Relaxed structures: Mg0.125Cd0.125Zn0.75O/Mg0.25Cd0.125Zn0.625O on ZnO(10−10)

Each layer is strained to the substrate's lattice, and an alloy is one quasirandom cell.

A superlattice of the two layers (Cd8Mg12O64Zn44), relaxed in r2SCAN:
128
Lattice="10.428 0 0 0 6.456 0 0 0 23.0766" pbc="T T T"
O 0.655 1.599 0.886
Cd 3.936 1.603 0.928
O 6.126 1.603 0.903
Zn 9.094 1.599 0.935
Mg 9.163 4.819 0.979
O 0.68 4.856 0.965
Zn 3.825 4.872 1.072
O 5.806 4.84 1.211
Mg 1.239 0.027 1.909
Zn 1.237 3.201 1.887
O 8.518 3.225 1.915
O 8.531 6.423 1.917
Zn 6.558 0.02 2.013
Zn 6.546 3.197 2.003
O 3.198 3.3 2.05
O 3.172 6.403 2.091
O 0.582 0.136 3.73
O 0.587 3.07 3.728
Zn 9.06 0.03 3.832
Zn 9.061 3.178 3.822
Zn 3.946 0.033 3.868
O 5.933 0.018 3.878
Zn 3.935 3.192 3.855
O 5.925 3.194 3.871
O 3.425 4.838 4.741
Zn 1.287 1.595 4.826
Cd 1.243 4.835 4.788
Zn 6.551 4.83 4.799
O 8.55 4.83 4.813
O 3.286 1.615 4.875
Zn 6.498 1.609 4.891
O 8.465 1.606 4.861
O 0.645 1.63 6.699
Mg 9.115 1.601 6.711
O 6.137 4.843 6.725
Zn 3.87 1.634 6.765
O 5.862 1.616 6.758
Zn 9.056 4.844 6.754
Cd 3.953 4.864 6.82
O 0.613 4.838 6.856
Zn 1.218 0.029 7.72
Zn 6.551 0.03 7.728
O 8.518 0.032 7.716
Mg 1.215 3.21 7.729
Zn 6.567 3.2 7.718
O 8.535 3.185 7.707
O 3.186 0.147 7.846
O 3.163 3.12 7.818
O 5.905 0.006 9.59
Zn 3.934 3.24 9.601
O 5.918 3.234 9.575
Zn 9.058 3.233 9.618
O 0.582 3.308 9.558
O 0.581 6.353 9.57
Zn 9.054 6.444 9.619
Zn 3.916 0.014 9.656
O 3.255 4.834 10.543
O 3.49 1.649 10.632
Zn 6.479 1.625 10.589
O 8.477 1.613 10.618
Zn 1.26 4.823 10.588
Zn 6.489 4.844 10.558
O 8.458 4.836 10.608
Cd 1.307 1.606 10.669
Zn 3.862 4.816 12.422
O 5.847 4.847 12.416
O 5.936 1.626 12.498
Zn 9.043 1.636 12.517
Zn 3.952 1.655 12.524
O 0.66 4.82 12.481
Zn 9.109 4.817 12.464
O 0.567 1.639 12.7
O 3.14 0.006 13.212
Zn 6.478 3.279 13.446
Zn 6.561 6.423 13.372
O 3.24 3.244 13.471
Mg 1.266 3.252 13.488
O 8.461 3.255 13.505
Mg 1.194 6.436 13.455
O 8.541 6.428 13.471
O 6.017 6.338 15.234
Cd 3.841 0.003 15.259
O 5.774 3.375 15.272
O 0.706 3.255 15.363
Mg 3.824 3.254 15.355
Zn 9.166 3.254 15.358
O 0.725 6.435 15.367
Zn 9.155 6.42 15.359
Cd 6.531 1.654 16.337
Mg 6.528 4.834 16.317
Zn 1.224 1.626 16.371
O 8.718 1.608 16.356
O 3.219 1.728 16.393
Zn 1.246 4.837 16.408
O 3.211 4.753 16.405
O 8.492 4.83 16.353
Zn 3.911 4.849 18.217
O 5.912 4.844 18.203
Zn 9.088 4.857 18.236
O 0.685 1.592 18.273
Zn 3.831 1.594 18.252
Zn 9.143 1.587 18.279
O 0.626 4.855 18.263
O 5.809 1.62 18.379
O 3.162 3.25 19.053
Mg 1.22 3.237 19.181
Zn 6.551 3.248 19.2
O 8.542 3.222 19.224
Mg 1.285 6.436 19.192
O 3.252 6.418 19.22
O 8.462 6.448 19.243
Zn 6.467 6.442 19.253
O 5.794 0.114 21.09
O 6.051 3.135 21.073
Zn 9.154 3.214 21.122
O 0.719 3.251 21.089
Cd 3.871 3.272 21.079
O 0.703 6.418 21.063
Mg 3.837 6.445 21.094
Zn 9.168 6.425 21.102
O 3.131 1.5 22.024
Zn 1.181 1.596 22.075
Mg 6.612 1.589 22.071
O 8.569 1.581 22.087
Zn 1.256 4.848 22.155
O 8.7 4.828 22.155
Cd 6.513 4.885 22.238
O 3.258 4.984 22.266
